Relaxed crystal structures

RbICl2 (R-3m), relaxed in r2SCAN:
{"group": "R-3m", "cell": {"a": 6.145, "c": 12.393}, "sites": [["Rb", "3a", 0, 0, 0], ["I", "3b", 0, 0, 0.5], ["Cl", "6c", 0, 0, 0.2935]]}

CsRbI2 (P4/mmm), relaxed in r2SCAN:
{"group": "P4/mmm", "cell": {"a": 4.517, "c": 9.067}, "sites": [["Rb", "1a", 0, 0, 0], ["Cs", "1b", 0, 0, 0.5], ["I", "2h", 0.5, 0.5, 0.241]]}

CsRbAt2 (P4/mmm), relaxed in r2SCAN:
{"group": "P4/mmm", "cell": {"a": 4.63, "c": 9.292}, "sites": [["Rb", "1a", 0, 0, 0], ["Cs", "1b", 0, 0, 0.5], ["At", "2h", 0.5, 0.5, 0.2412]]}

CsRbAt2 (R-3m), relaxed in r2SCAN:
{"group": "R-3m", "cell": {"a": 5.487, "c": 26.947}, "sites": [["Rb", "3a", 0, 0, 0], ["Cs", "3b", 0, 0, 0.5], ["At", "6c", 0, 0, 0.2547]]}

CsRbAt2 (I41/amd), relaxed in r2SCAN:
{"group": "I4_1/amd", "origin": 1, "cell": {"a": 7.79, "c": 15.524}, "sites": [["Rb", "4a", 0, 0, 0], ["Cs", "4b", 0, 0, 0.5], ["At", "8e", 0, 0, 0.2435]]}
